Relaxed structures from a DFT study of the aqueous cleavage of the Si-N bond of Si(NHSiH3)3-NH2 (a cluster model of silicon nitride) by F⁻ with NH4⁺; 3 further explicit waters, its parts already together

They can include metastable forms and fragments. Learned potentials proposed many of the starting structures.

The reactants' complex (1 F, 24 H, 5 N, 3 O and 4 Si atoms, singlet), relaxed in B3LYP-D4 in a continuum of water:
37
pbc="F F F"
Si 3.569 -1.196 -1.573
N 2.071 -1.335 -0.723
Si 0.948 -0.079 -0.358
N 0.926 0.163 1.334
Si 1.856 -0.689 2.505
N -0.578 -0.59 -1.009
Si -0.719 -1.635 -2.391
N 1.376 1.415 -1.113
F -0.792 2.214 2.34
N -2.808 0.662 1.798
O -0.709 3.16 -0.087
O -2.785 1.619 -0.908
O -1.752 -1.985 1.254
H 4.461 -0.178 -0.958
H 4.241 -2.518 -1.53
H 3.38 -0.803 -2.995
H 1.846 -2.275 -0.394
H 0.314 0.907 1.711
H 3.321 -0.459 2.374
H 1.652 -2.161 2.434
H 1.435 -0.221 3.85
H -1.332 0.106 -0.959
H 0.13 -1.218 -3.538
H -0.345 -3.026 -2.036
H -2.138 -1.613 -2.825
H 2.215 1.896 -0.791
H 1.31 1.485 -2.129
H -3.602 0.747 2.438
H -1.996 1.286 2.111
H -2.5 -0.329 1.744
H -3.08 0.97 0.847
H 0.032 2.642 -0.484
H -0.727 2.863 0.867
H -3.408 2.088 -1.482
H -2.07 2.275 -0.684
H -2.421 -2.592 0.904
H -1.319 -1.598 0.456

The products' complex (1 F, 24 H, 5 N, 3 O and 4 Si atoms, singlet), relaxed in B3LYP-D4 in a continuum of water:
37
pbc="F F F"
Si -1.969 3.714 1.454
N -0.455 2.905 1.381
Si -0.093 1.409 0.549
N 0.147 1.4 -1.185
Si -1.055 1.335 -2.408
N -0.242 -0.145 1.375
Si -1.714 -0.768 2.034
N 0.486 -4.561 0.138
F -1.862 1.284 0.209
N 0.012 -1.983 -0.966
O 2.367 -1.176 -2.415
O 1.643 1.463 0.925
O 3.199 -0.536 0.086
H -1.745 4.994 2.187
H -3.034 2.984 2.193
H -2.533 4.074 0.125
H 0.319 3.364 1.857
H 1.111 1.4 -1.509
H -0.348 1.363 -3.721
H -2.006 2.478 -2.403
H -1.875 0.09 -2.397
H 0.595 -0.436 1.879
H -2.515 0.21 2.814
H -2.597 -1.356 0.994
H -1.341 -1.872 2.964
H 1.063 -4.488 0.98
H 0.977 -5.196 -0.497
H 2.073 2.275 0.624
H 0.18 -2.961 -0.581
H 2.75 -0.878 -1.548
H 0.801 -1.702 -1.583
H 2.207 -0.36 -2.912
H 2.631 0.222 0.412
H -0.861 -1.964 -1.5
H -0.056 -1.306 -0.174
H 4.114 -0.239 0.203
H -0.376 -5.037 0.417

An intermediate (1 F, 24 H, 5 N, 3 O and 4 Si atoms, singlet), relaxed in B3LYP-D4 in a continuum of water:
37
pbc="F F F"
Si -2.242 0.416 3.262
N -1.9 -0.305 1.737
Si -0.384 -0.235 0.879
N 0.82 -1.479 1.125
Si 1.925 -1.565 2.445
N -0.041 1.092 -0.193
Si 0.784 2.547 0.202
N -1.168 -1.254 -0.62
F 0.312 0.671 2.211
N 2.799 -0.509 -1.352
O 0.709 -1.121 -2.937
O -3.08 0.683 -1.927
O -0.876 0.998 -3.55
H -3.669 0.122 3.573
H -1.428 -0.124 4.383
H -2.083 1.895 3.279
H -2.685 -0.79 1.306
H 0.776 -2.319 0.551
H 2.662 -2.852 2.31
H 1.278 -1.565 3.784
H 2.935 -0.475 2.441
H -1.97 -0.747 -1.026
H 0.084 3.392 1.206
H 0.885 3.344 -1.053
H 2.17 2.338 0.702
H -0.35 1.806 -3.456
H -0.504 -1.397 -1.397
H 3.127 0.457 -1.412
H 3.627 -1.107 -1.368
H 0.985 -1.707 -3.657
H 2.353 -0.625 -0.437
H 1.551 -0.9 -2.411
H -1.505 -2.178 -0.334
H -3.041 1.356 -1.231
H -2.297 0.872 -2.5
H -0.248 0.252 -3.366
H -0.311 1.013 -1.171

An intermediate (1 F, 24 H, 5 N, 3 O and 4 Si atoms, singlet), relaxed in B3LYP-D4 in a continuum of water:
37
pbc="F F F"
Si -3.394 0.502 2.479
N -2.808 0.046 0.929
Si -1.135 -0.04 0.408
N -0.355 1.393 -0.291
Si -0.21 2.917 0.513
N -0.11 -1.365 0.92
Si 0.789 -1.478 2.377
N -1.465 -0.787 -1.247
F -0.737 0.724 2.028
N 2.45 0.509 -0.45
O 2.247 0.821 -3.293
O 2.619 -2.269 -1.083
O 0.664 -1.322 -2.708
H -2.866 -0.316 3.605
H -3.179 1.928 2.84
H -4.872 0.29 2.462
H -3.507 -0.301 0.276
H -0.412 1.463 -1.307
H 0.906 2.948 1.493
H -1.44 3.385 1.201
H 0.112 3.928 -0.536
H -1.952 -1.683 -1.169
H 1.809 -0.408 2.556
H 1.54 -2.767 2.324
H -0.031 -1.514 3.617
H 1.869 -2.058 -1.698
H -2.077 -0.201 -1.82
H 2.644 0.839 -1.414
H 3.08 0.949 0.226
H 1.702 1.577 -3.559
H 1.453 0.757 -0.245
H 1.609 0.071 -3.173
H -0.189 -1.103 -2.134
H 2.271 -2.936 -0.474
H 2.569 -0.525 -0.448
H 0.356 -1.862 -3.449
H 0.05 -2.108 0.244
